Relaxed structures from a DFT study of these cases:
- the reaction Hf(NMe2)4 → C8H23HfN4* + H* (by C-H scission; Hf(NMe2)4 = tetrakis(dimethylamido)hafnium) at a full inhibitor layer of butanethiol (bound by BuSH → C4H9S* + ½ H2; 5.7 per nm²), less one molecule per cell, on bare Ru(0001)
- tetrakis(dimethylamido)hafnium adsorbed on a full inhibitor layer of butanethiol (bound by BuSH → C4H9S* + ½ H2; 5.7 per nm²), less one molecule per cell, on bare Ru(0001)
- the reaction Hf(NMe2)4 → Hf(NMe2)3* + NMe2* (Hf(NMe2)4 = tetrakis(dimethylamido)hafnium) at a full inhibitor layer of butanethiol (bound by BuSH → C4H9S* + ½ H2; 5.7 per nm²), less one molecule per cell, on bare Ru(0001)
- the reaction [C4H9S]* + Hf(NMe2)4 → NMe2* + [C4H9S]Hf(NMe2)3 (Hf(NMe2)4 = tetrakis(dimethylamido)hafnium) at a full inhibitor layer of butanethiol (bound by BuSH → C4H9S* + ½ H2; 5.7 per nm²), less one molecule per cell, on bare Ru(0001)
- the reaction Hf(NMe2)4 → C8H23HfN4* + H* (by C-H scission; Hf(NMe2)4 = tetrakis(dimethylamido)hafnium) at a full inhibitor layer of butanethiol (bound by BuSH → C4H9S* + ½ H2; 5.7 per nm²) on bare Ru(0001)
- tetrakis(dimethylamido)hafnium adsorbed on a full inhibitor layer of butanethiol (bound by BuSH → C4H9S* + ½ H2; 5.7 per nm²) on bare Ru(0001)
- the reaction [C4H9S]* + Hf(NMe2)4 → NMe2* + [C4H9S]Hf(NMe2)3 (Hf(NMe2)4 = tetrakis(dimethylamido)hafnium) at a full inhibitor layer of butanethiol (bound by BuSH → C4H9S* + ½ H2; 5.7 per nm²) on bare Ru(0001)
- the reaction Hf(NMe2)4 → Hf(NMe2)3* + NMe2* (Hf(NMe2)4 = tetrakis(dimethylamido)hafnium) at a full inhibitor layer of butanethiol (bound by BuSH → C4H9S* + ½ H2; 5.7 per nm²) on bare Ru(0001)

They can include metastable forms and reference structures, such as a clean host or a free molecule. Learned potentials proposed many of the starting structures, and made any amorphous part.

A slab (C44H105HfN4Ru100S9), relaxed in r2SCAN+rVV10 with the first 50 atoms held:
263
Lattice="13.485 0 0 -6.7425 11.6784 0 0 0 35" pbc="T T F"
Ru 0 1.557 6
Ru 2.697 1.557 6
Ru 5.394 1.557 6
Ru 8.091 1.557 6
Ru 10.788 1.557 6
Ru -1.349 3.893 6
Ru 1.348 3.893 6
Ru 4.045 3.893 6
Ru 6.742 3.893 6
Ru 9.439 3.893 6
Ru -2.697 6.229 6
Ru 0 6.229 6
Ru 2.697 6.229 6
Ru 5.394 6.229 6
Ru 8.091 6.229 6
Ru -4.046 8.564 6
Ru -1.349 8.564 6
Ru 1.348 8.564 6
Ru 4.045 8.564 6
Ru 6.742 8.564 6
Ru -5.394 10.9 6
Ru -2.697 10.9 6
Ru 0 10.9 6
Ru 2.697 10.9 6
Ru 5.394 10.9 6
Ru 1.348 0.779 8.126
Ru 4.045 0.779 8.126
Ru 6.742 0.779 8.126
Ru 9.439 0.779 8.126
Ru 12.136 0.779 8.126
Ru 0 3.114 8.126
Ru 2.697 3.114 8.126
Ru 5.394 3.114 8.126
Ru 8.091 3.114 8.126
Ru 10.788 3.114 8.126
Ru -1.349 5.45 8.126
Ru 1.348 5.45 8.126
Ru 4.045 5.45 8.126
Ru 6.742 5.45 8.126
Ru 9.439 5.45 8.126
Ru -2.697 7.786 8.126
Ru 0 7.786 8.126
Ru 2.697 7.786 8.126
Ru 5.394 7.786 8.126
Ru 8.091 7.786 8.126
Ru -4.046 10.121 8.126
Ru -1.349 10.121 8.126
Ru 1.348 10.121 8.126
Ru 4.045 10.121 8.126
Ru 6.742 10.121 8.126
Ru 5.388 1.556 10.237
Ru 8.088 1.551 10.24
Ru 10.783 1.559 10.239
Ru -1.358 3.894 10.248
Ru 6.734 3.9 10.244
Ru -2.7 6.234 10.232
Ru -0.009 6.223 10.233
Ru 8.09 6.23 10.243
Ru -4.05 8.57 10.239
Ru -1.346 8.557 10.244
Ru 1.354 8.555 10.249
Ru 4.053 8.565 10.236
Ru -2.707 10.903 10.239
Ru 0.005 10.904 10.246
Ru 2.702 10.899 10.233
Ru 0.009 1.554 10.259
Ru 2.69 1.568 10.251
Ru 1.357 3.882 10.25
Ru 4.041 3.892 10.254
Ru 9.446 3.895 10.251
Ru 2.697 6.231 10.257
Ru 5.401 6.242 10.252
Ru 6.736 8.571 10.27
Ru -5.391 10.904 10.266
Ru 5.398 10.9 10.258
Ru 1.353 0.784 12.344
Ru 4.054 0.774 12.293
Ru 6.77 0.773 12.314
Ru 9.433 0.769 12.293
Ru 12.126 0.781 12.315
Ru -0.007 3.137 12.318
Ru 5.397 3.095 12.312
Ru 10.775 3.113 12.319
Ru 8.069 3.151 12.294
Ru -1.338 5.437 12.305
Ru 4.049 5.424 12.309
Ru 9.412 5.438 12.322
Ru 1.334 5.478 12.294
Ru 6.757 5.463 12.285
Ru -2.68 7.748 12.309
Ru 0.007 7.795 12.319
Ru 2.702 7.77 12.323
Ru 8.088 7.777 12.319
Ru -4.019 10.122 12.326
Ru -1.34 10.117 12.299
Ru 1.343 10.13 12.313
Ru 4.044 10.114 12.316
Ru 2.687 3.147 12.353
Ru 5.426 7.772 12.353
Ru 6.748 10.176 12.351
S 5.366 1.501 14.049
S -4.026 8.495 14.022
S 4.02 8.569 14.029
S 0.014 9.32 14.045
S 10.644 1.569 14.072
S -0.166 4.607 14.121
S 3.601 4.301 14.287
S 8.48 4.414 14.251
S -5.875 11.325 14.321
H 6.212 4.657 15.133
H 7.073 6.207 15.136
H 2.056 5.991 15.191
H -0.124 1.643 15.266
H -2.2 4.19 15.302
H 8.634 1.417 15.363
C 7.166 5.141 15.361
H 3.523 1.746 15.507
C -0.057 0.61 15.613
C 9.681 1.26 15.638
C -1.2 4.461 15.641
C 2.852 5.362 15.598
H 12.415 0.207 15.679
C 4.503 1.288 15.666
H 4.36 0.209 15.774
H 9.838 0.194 15.824
C -4.522 8.235 15.776
H 7.888 8.428 15.779
C 3.845 8.868 15.846
H 3.693 6.002 15.887
H -1.709 6.523 15.883
C 0.16 9.085 15.861
H 3.219 9.761 15.918
H 5.779 9.766 15.894
H 9.136 7.17 15.96
H 1.031 8.44 16.003
H -0.776 3.632 16.213
H -0.732 8.53 16.156
H -0.528 11.067 16.195
H 3.295 8.02 16.258
H 1.205 10.902 16.315
C -1.185 5.742 16.447
H 1.468 4.002 16.521
H 5.741 8.116 16.476
C 5.197 9.067 16.501
H -3.959 10.164 16.515
H 9.849 3.149 16.624
H -0.151 6.083 16.565
C 0.261 10.416 16.579
H 5.272 2.997 16.693
H 1.684 0.915 16.837
C 5.238 1.91 16.833
C 10.105 2.104 16.818
C 2.4 4.522 16.776
C 7.605 4.895 16.796
H -2.734 8.927 16.761
C -3.814 9.113 16.785
C 0.677 0.492 16.938
H 6.28 1.567 16.855
H 11.19 2.063 16.933
H 8.656 5.193 16.903
H 3.143 3.74 16.966
H 7.575 3.819 17.008
H -5.925 11.11 17.182
H 6.823 6.72 17.59
H -2.898 5.418 17.716
H 5.727 5.362 17.758
C -1.816 5.553 17.826
C 6.784 5.653 17.83
H -0.151 2.249 17.862
H 1.518 6.164 17.863
C 5.082 9.576 17.94
H 8.351 1.701 18.002
C 2.224 5.345 18.047
H 4.404 10.438 17.953
H 12.402 0.79 18.134
C -0.06 1.179 18.083
C 9.441 1.645 18.113
H 3.484 1.805 18.068
C 0.133 10.297 18.096
C 4.55 1.567 18.151
C -4.371 8.843 18.183
H 8.027 8.982 18.157
H 4.605 0.484 18.31
H 9.672 0.586 18.285
H -1.444 4.622 18.271
H 3.181 5.822 18.292
H -1.823 7.663 18.316
H -0.839 9.855 18.337
H 6.054 9.962 18.262
H -4.213 7.788 18.435
H 1.266 8.46 18.367
H 2.219 9.933 18.529
H 0.124 11.306 18.525
H 3.671 8.067 18.636
C 1.245 9.487 18.742
C -1.525 6.714 18.765
C 4.615 8.524 18.937
H 0.816 3.994 18.986
H -0.456 6.775 18.983
H 5.353 7.725 19.028
H -3.91 10.785 19.021
H 5.044 3.386 19.217
H 9.645 3.527 19.169
C 1.754 4.503 19.222
C 7.302 5.434 19.245
C 5.142 2.303 19.342
C 9.883 2.471 19.315
H 8.345 5.753 19.326
C -3.772 9.73 19.264
C 0.609 0.991 19.436
H 1.646 1.338 19.419
H -2.7 9.553 19.377
H 6.207 2.081 19.457
H 10.964 2.396 19.463
H 2.494 3.735 19.465
H 7.26 4.378 19.522
H -2.054 6.614 19.716
H -6.123 11.615 19.726
H 1.13 9.437 19.827
H 4.468 8.956 19.93
H 6.725 5.994 19.985
H 1.593 5.096 20.125
H 0.088 1.547 20.218
H 9.394 2.141 20.234
H -4.24 9.546 20.234
H 4.641 2.031 20.275
H 4.294 5.751 20.405
H -0.729 4.579 20.859
H 3.06 6.704 21.24
H 0.28 6.903 21.287
C 4.001 6.164 21.384
H 2.267 2.486 21.646
H 5.497 3.991 21.651
H 4.769 6.902 21.663
C -0.615 4.402 21.94
H -0.445 3.333 22.088
C 0.284 6.595 22.344
H 1.453 1.129 22.433
H -1.577 4.657 22.411
N 3.866 5.13 22.382
H 3.225 1.24 22.461
C 2.296 1.829 22.527
N 0.473 5.167 22.501
C 5.122 4.433 22.586
H -0.665 6.933 22.788
H 1.088 7.152 22.844
H 5.906 5.109 22.961
H 5.004 3.623 23.313
Hf 2.195 4.607 23.435
N 2.225 2.605 23.75
C 2.272 1.78 24.933
H 1.435 1.066 24.962
H 3.199 1.19 24.982
N 2.274 5.522 25.25
H 4.355 5.787 25.312
H 0.187 5.469 25.492
H 2.219 2.402 25.827
C 3.466 6.017 25.904
C 1.08 5.833 26.008
H 3.43 7.108 26.043
H 0.962 6.918 26.156
H 3.598 5.568 26.9
H 1.101 5.371 27.006

A slab (C44H105HfN4Ru100S9), relaxed in r2SCAN+rVV10 with the first 50 atoms held:
263
Lattice="13.485 0 0 -6.7425 11.6784 0 0 0 35" pbc="T T F"
Ru 0 1.557 6
Ru 2.697 1.557 6
Ru 5.394 1.557 6
Ru 8.091 1.557 6
Ru 10.788 1.557 6
Ru -1.349 3.893 6
Ru 1.348 3.893 6
Ru 4.045 3.893 6
Ru 6.742 3.893 6
Ru 9.439 3.893 6
Ru -2.697 6.229 6
Ru 0 6.229 6
Ru 2.697 6.229 6
Ru 5.394 6.229 6
Ru 8.091 6.229 6
Ru -4.046 8.564 6
Ru -1.349 8.564 6
Ru 1.348 8.564 6
Ru 4.045 8.564 6
Ru 6.742 8.564 6
Ru -5.394 10.9 6
Ru -2.697 10.9 6
Ru 0 10.9 6
Ru 2.697 10.9 6
Ru 5.394 10.9 6
Ru 1.348 0.779 8.126
Ru 4.045 0.779 8.126
Ru 6.742 0.779 8.126
Ru 9.439 0.779 8.126
Ru 12.136 0.779 8.126
Ru 0 3.114 8.126
Ru 2.697 3.114 8.126
Ru 5.394 3.114 8.126
Ru 8.091 3.114 8.126
Ru 10.788 3.114 8.126
Ru -1.349 5.45 8.126
Ru 1.348 5.45 8.126
Ru 4.045 5.45 8.126
Ru 6.742 5.45 8.126
Ru 9.439 5.45 8.126
Ru -2.697 7.786 8.126
Ru 0 7.786 8.126
Ru 2.697 7.786 8.126
Ru 5.394 7.786 8.126
Ru 8.091 7.786 8.126
Ru -4.046 10.121 8.126
Ru -1.349 10.121 8.126
Ru 1.348 10.121 8.126
Ru 4.045 10.121 8.126
Ru 6.742 10.121 8.126
Ru 5.389 1.557 10.234
Ru 8.09 1.553 10.241
Ru 10.782 1.557 10.237
Ru -1.361 3.893 10.241
Ru 6.736 3.901 10.246
Ru -2.708 6.238 10.223
Ru -0.007 6.224 10.225
Ru 8.09 6.23 10.245
Ru -4.053 8.575 10.239
Ru -1.346 8.556 10.243
Ru 1.352 8.556 10.247
Ru 4.053 8.563 10.235
Ru -2.707 10.903 10.244
Ru 0.007 10.905 10.245
Ru 2.702 10.901 10.235
Ru 0.013 1.554 10.255
Ru 2.693 1.568 10.25
Ru 1.361 3.88 10.251
Ru 4.04 3.893 10.259
Ru 9.444 3.895 10.252
Ru 2.697 6.23 10.259
Ru 5.399 6.239 10.255
Ru 6.737 8.571 10.276
Ru -5.391 10.903 10.265
Ru 5.398 10.895 10.257
Ru 1.356 0.788 12.343
Ru 4.053 0.774 12.304
Ru 6.78 0.774 12.312
Ru 9.434 0.764 12.3
Ru 12.13 0.777 12.306
Ru -0.004 3.135 12.312
Ru 5.409 3.104 12.313
Ru 10.782 3.111 12.315
Ru 8.077 3.156 12.305
Ru -1.353 5.445 12.279
Ru 4.041 5.421 12.329
Ru 9.415 5.429 12.324
Ru 1.324 5.473 12.3
Ru 6.745 5.471 12.284
Ru -2.681 7.749 12.302
Ru 0.008 7.792 12.317
Ru 2.693 7.765 12.317
Ru 8.082 7.768 12.328
Ru -4.02 10.123 12.331
Ru -1.338 10.118 12.301
Ru 1.338 10.128 12.313
Ru 4.044 10.114 12.319
Ru 2.697 3.142 12.359
Ru 5.427 7.763 12.353
Ru 6.746 10.178 12.358
S 5.403 1.504 14.023
S -4.016 8.497 14.01
S 4.02 8.539 14.005
S 0.029 9.305 14.05
S 10.704 1.533 14.052
S -0.196 4.649 14.068
S 3.574 4.261 14.309
S 8.629 4.354 14.279
S -5.842 11.343 14.326
H 7.335 6.24 15.124
H -0.496 1.476 15.184
H 6.423 4.728 15.27
H 2.274 6.081 15.278
H -2.145 4.301 15.382
C 7.406 5.186 15.411
H 8.868 1.239 15.531
C 2.552 5.077 15.611
C 0.126 0.716 15.653
C 9.942 1.138 15.7
C 4.778 1.368 15.744
H 3.792 1.83 15.693
H 1.638 4.489 15.706
C -1.121 4.559 15.657
H 5.825 9.706 15.669
H 10.181 0.08 15.848
H 1.743 2.082 15.84
C -4.384 8.37 15.806
C 3.977 8.662 15.841
H 4.648 0.296 15.922
H -1.621 6.621 15.938
H 1.162 8.422 15.949
H 8.027 8.559 15.864
C 0.315 9.105 15.857
H -4.188 7.327 16.069
H 3.251 9.451 16.056
H -0.196 11.153 16.102
H 12.98 0.051 16.249
H -0.676 3.726 16.203
H 3.592 7.712 16.216
H -0.574 8.604 16.243
H 1.513 10.843 16.219
H 5.971 8.098 16.344
H -3.746 10.351 16.291
C 5.357 9.003 16.367
C 1.25 1.335 16.474
C -1.04 5.845 16.453
H -0.003 6.198 16.481
C 0.535 10.454 16.514
H 10.156 3.042 16.643
H 5.678 3.115 16.578
H 2.005 0.567 16.686
H 6.677 1.677 16.725
H -2.554 9.115 16.675
C -3.627 9.339 16.691
C 5.644 2.041 16.786
C 7.936 5.014 16.831
H 9.002 5.276 16.838
H 4.234 5.651 16.833
H 11.501 1.948 16.946
C 10.412 1.999 16.852
C 3.308 5.069 16.923
H 7.887 3.956 17.115
H 3.617 4.042 17.152
H 0.134 2.79 17.644
H 7.268 6.915 17.558
C 0.841 1.969 17.806
C 5.33 9.606 17.767
H 4.651 10.468 17.76
H -2.605 5.378 17.86
C -1.543 5.643 17.882
H 6.152 5.607 17.887
C 7.217 5.867 17.868
H 2.227 6.657 17.892
H 6.318 10.016 17.993
C 0.41 10.421 18.035
H 8.679 1.585 18.053
H 1.499 5.077 18.082
C 2.462 5.601 18.073
C -4.175 9.264 18.116
H -5.248 9.481 18.078
C 9.769 1.58 18.17
C 5.081 1.792 18.183
H 4.019 2.067 18.194
H 1.734 2.436 18.241
H -1.031 4.779 18.324
H -1.801 7.748 18.343
H -0.574 10.022 18.3
H 10.043 0.543 18.401
H 5.113 0.719 18.393
H 1.495 8.573 18.403
H 0.435 11.449 18.41
H 12.767 0.608 18.474
H -4.093 8.235 18.485
H 2.483 10.027 18.511
H 3.953 8.185 18.674
C 1.495 9.615 18.73
H -3.552 11.246 18.732
C 0.247 0.991 18.809
C -1.326 6.861 18.768
H -0.259 7.079 18.875
C 4.928 8.637 18.867
H 0.909 0.134 18.961
H 5.655 7.827 18.953
H 9.857 3.519 19.128
H 5.737 3.634 19.111
C -3.503 10.216 19.093
H -2.45 9.966 19.236
H 6.877 2.3 19.294
C 10.169 2.491 19.323
C 5.813 2.556 19.274
C 7.813 5.728 19.263
H 8.871 6.007 19.263
C 3.145 5.436 19.42
H 4.122 5.927 19.428
H 11.254 2.496 19.456
H 3.303 4.376 19.642
H 7.746 4.699 19.625
H 0.093 1.464 19.78
H -1.737 6.711 19.769
H 4.87 9.138 19.836
H 1.365 9.619 19.814
H 7.303 6.369 19.986
H -3.985 10.184 20.073
H 0.823 3.824 20.213
H 2.551 5.855 20.236
H 9.716 2.175 20.265
H 5.398 2.339 20.26
H 2.684 2.245 20.581
H 2.906 8.093 21.089
C 0.657 3.825 21.303
H -0.121 3.075 21.516
H 4.833 4.907 21.519
H 0.246 4.806 21.566
C 2.465 2.293 21.661
H 0.524 7.605 21.734
H 1.797 1.448 21.885
N 1.876 3.559 22.036
H 4.204 7.379 22.053
C 3.198 7.803 22.11
H 3.402 2.131 22.201
H 6.019 3.81 22.229
C 5.449 4.733 22.412
H 6.173 5.559 22.475
N 2.27 6.856 22.683
C 0.927 7.395 22.738
H 3.258 8.729 22.704
H 0.245 6.692 23.229
Hf 2.643 4.946 23.319
H 0.888 8.336 23.308
N 4.627 4.634 23.602
H 5.956 3.407 24.695
H 0.738 2.85 24.755
C 5.407 4.357 24.785
H 6.154 5.143 24.973
N 1.671 4.694 25.081
C 0.812 3.62 25.525
H -0.205 3.977 25.749
H 4.759 4.288 25.66
H 2.407 6.567 25.692
C 1.777 5.752 26.066
H 0.794 6.183 26.312
H 1.195 3.148 26.443
H 2.221 5.393 27.007

A slab (C40H96HfN4Ru100S8), relaxed in r2SCAN+rVV10 with the first 50 atoms held:
249
Lattice="13.485 0 0 -6.7425 11.6784 0 0 0 32.5" pbc="T T F"
Ru 0 1.557 6
Ru 2.697 1.557 6
Ru 5.394 1.557 6
Ru 8.091 1.557 6
Ru 10.788 1.557 6
Ru -1.349 3.893 6
Ru 1.348 3.893 6
Ru 4.045 3.893 6
Ru 6.742 3.893 6
Ru 9.439 3.893 6
Ru -2.697 6.229 6
Ru 0 6.229 6
Ru 2.697 6.229 6
Ru 5.394 6.229 6
Ru 8.091 6.229 6
Ru -4.046 8.564 6
Ru -1.349 8.564 6
Ru 1.348 8.564 6
Ru 4.045 8.564 6
Ru 6.742 8.564 6
Ru -5.394 10.9 6
Ru -2.697 10.9 6
Ru 0 10.9 6
Ru 2.697 10.9 6
Ru 5.394 10.9 6
Ru 1.348 0.779 8.126
Ru 4.045 0.779 8.126
Ru 6.742 0.779 8.126
Ru 9.439 0.779 8.126
Ru 12.136 0.779 8.126
Ru 0 3.114 8.126
Ru 2.697 3.114 8.126
Ru 5.394 3.114 8.126
Ru 8.091 3.114 8.126
Ru 10.788 3.114 8.126
Ru -1.349 5.45 8.126
Ru 1.348 5.45 8.126
Ru 4.045 5.45 8.126
Ru 6.742 5.45 8.126
Ru 9.439 5.45 8.126
Ru -2.697 7.786 8.126
Ru 0 7.786 8.126
Ru 2.697 7.786 8.126
Ru 5.394 7.786 8.126
Ru 8.091 7.786 8.126
Ru -4.046 10.121 8.126
Ru -1.349 10.121 8.126
Ru 1.348 10.121 8.126
Ru 4.045 10.121 8.126
Ru 6.742 10.121 8.126
Ru 5.388 1.559 10.238
Ru 8.093 1.553 10.245
Ru 10.789 1.559 10.233
Ru -1.358 3.891 10.242
Ru 6.738 3.9 10.249
Ru -2.707 6.242 10.231
Ru -0.005 6.224 10.232
Ru -4.047 8.569 10.236
Ru 4.053 8.563 10.234
Ru -5.388 10.907 10.25
Ru -2.7 10.907 10.234
Ru 0.004 10.906 10.248
Ru 2.704 10.904 10.236
Ru 0.006 1.546 10.258
Ru 2.685 1.561 10.257
Ru 1.359 3.884 10.254
Ru 4.043 3.89 10.258
Ru 9.445 3.896 10.254
Ru 2.697 6.229 10.265
Ru 5.399 6.235 10.252
Ru 8.093 6.231 10.253
Ru -1.356 8.558 10.256
Ru 1.356 8.556 10.252
Ru 6.744 8.564 10.26
Ru 5.395 10.901 10.263
Ru 12.18 0.747 12.35
Ru 1.351 0.777 12.3
Ru 4.034 0.769 12.316
Ru 6.782 0.779 12.316
Ru 9.454 0.767 12.306
Ru 0.007 3.118 12.317
Ru 5.409 3.102 12.319
Ru 10.788 3.099 12.324
Ru 8.087 3.159 12.31
Ru -1.352 5.447 12.29
Ru 4.041 5.419 12.327
Ru 9.426 5.426 12.322
Ru 1.324 5.47 12.308
Ru 6.744 5.467 12.284
Ru -2.695 7.764 12.327
Ru 0.002 7.799 12.32
Ru 2.7 7.769 12.328
Ru 5.43 7.767 12.341
Ru 8.071 7.792 12.337
Ru -4.037 10.129 12.302
Ru -1.341 10.117 12.306
Ru 1.346 10.133 12.316
Ru 4.048 10.12 12.318
Ru 6.762 10.16 12.286
Ru 2.696 3.138 12.364
S 5.381 1.504 14.04
S 4.065 8.563 14.014
S 0.012 9.323 14.046
S 10.732 1.542 14.079
S -0.178 4.627 14.069
S -4.086 8.621 14.075
S 3.553 4.286 14.32
S 8.645 4.37 14.275
H 6.985 6.137 14.757
H -4.329 11.405 14.788
H -5.901 10.682 14.946
H 2.289 6.162 15.236
C 7.348 5.24 15.279
H 8.747 1.566 15.395
H -2.022 4.059 15.419
H 6.511 4.547 15.395
H 5.065 10.724 15.505
C -4.958 10.837 15.488
C 9.761 1.238 15.641
H 1.416 1.855 15.559
C 2.568 5.173 15.612
H 9.761 0.151 15.741
C 4.676 1.359 15.743
H 3.69 1.822 15.656
C -1.058 4.498 15.679
H -1.822 6.491 15.712
C -4.306 9.494 15.723
H -0.132 1.072 15.764
H 1.657 4.594 15.771
C 4.083 8.856 15.836
H 4.545 0.284 15.903
C 0.068 9.107 15.872
H 0.809 8.325 16.057
H -0.917 8.722 16.148
H 3.071 9.198 16.074
H 6.123 9.457 16.096
H -3.296 9.584 16.138
H -0.205 11.206 16.099
C 5.125 9.892 16.218
C 0.807 1.297 16.279
H -0.49 3.791 16.292
H 4.249 7.884 16.304
C -1.217 5.841 16.357
H 8.81 6.309 16.427
H -4.898 8.828 16.359
H 1.429 10.68 16.39
H -0.237 6.32 16.463
H 5.601 3.077 16.621
C 7.985 5.608 16.609
C 0.383 10.416 16.57
C 1.511 0.015 16.714
H 10.353 3.007 16.687
H 4.337 5.736 16.695
C 5.496 2.009 16.837
H 6.509 1.591 16.855
C 10.307 1.931 16.87
C 3.379 5.242 16.891
H 8.438 4.707 17.044
H 11.331 1.598 17.069
H 0.586 1.954 17.121
H 2.452 0.251 17.225
H 3.624 4.225 17.218
H 6.513 7.078 17.167
H -5.842 11.141 17.437
H -2.823 5.175 17.622
C 7.001 6.2 17.609
C 4.941 10.408 17.646
C -1.866 5.696 17.731
H 2.49 7.014 17.722
H 6.207 5.47 17.794
H -2.738 7.679 17.814
H 3.903 10.736 17.771
H 5.555 11.304 17.783
H 8.458 2.17 17.933
C 2.642 5.968 18.012
C 9.429 1.688 18.096
H 1.639 5.537 18.13
C 0.102 10.38 18.071
H 9.221 0.617 18.202
C 4.825 1.822 18.197
H 3.812 2.237 18.157
H -0.947 10.1 18.233
H 4.698 0.751 18.397
H -1.238 5.055 18.363
C -2.093 7.034 18.419
H 0.902 8.403 18.511
H 0.21 11.395 18.469
H -1.149 7.563 18.575
H 4.688 8.481 18.625
H 6.343 9.091 18.636
C 5.293 9.387 18.716
H 2.062 9.711 18.723
H 8.408 7.368 18.779
C 1.01 9.436 18.848
C 7.668 6.577 18.925
H -3.413 10.506 18.959
H 1.673 3.085 19.054
H 1.375 1.345 19.153
H 5.742 3.537 19.162
H 4.403 6.297 19.239
H 0.024 2.484 19.309
C 5.598 2.467 19.339
H 10.281 3.284 19.292
C 3.389 5.9 19.338
C 10.065 2.215 19.375
H 8.188 5.716 19.355
H -2.57 6.91 19.394
H 6.588 2.015 19.452
H 11.01 1.703 19.577
C 1.081 2.312 19.574
H 3.477 4.865 19.682
H 6.943 6.931 19.661
H 5.137 9.789 19.719
H -5.009 10.426 19.719
H 0.784 9.458 19.916
C -3.936 10.308 19.908
H 2.882 6.472 20.119
H 9.414 2.07 20.241
H -3.76 9.249 20.158
H 5.067 2.351 20.287
H -1.456 11.277 20.4
N 1.285 2.331 21.003
N -3.496 11.186 20.973
H 1.478 4.435 21.148
C -2.089 11.006 21.259
H -0.16 3.82 21.415
H -1.858 9.958 21.51
H 4.995 11.186 21.541
C 0.907 3.601 21.583
H 6.512 9.228 21.762
Hf 1.899 0.661 22
H 12.308 1.089 22.101
H -1.781 11.624 22.105
C 12.344 0.017 22.307
N 6.971 11.225 22.309
H -5.392 9.459 22.527
C 7.051 9.795 22.537
H 3.993 2.357 22.58
H 1.082 3.599 22.662
H 5.11 11.516 23.275
H 6.618 9.514 23.508
C 3.774 2.169 23.641
N 2.654 1.259 23.781
H 4.693 1.773 24.097
H 3.568 3.147 24.1
H 1.45 0.343 25.22
C 2.303 1.021 25.16
H 3.135 0.572 25.721
H 2.032 1.955 25.675
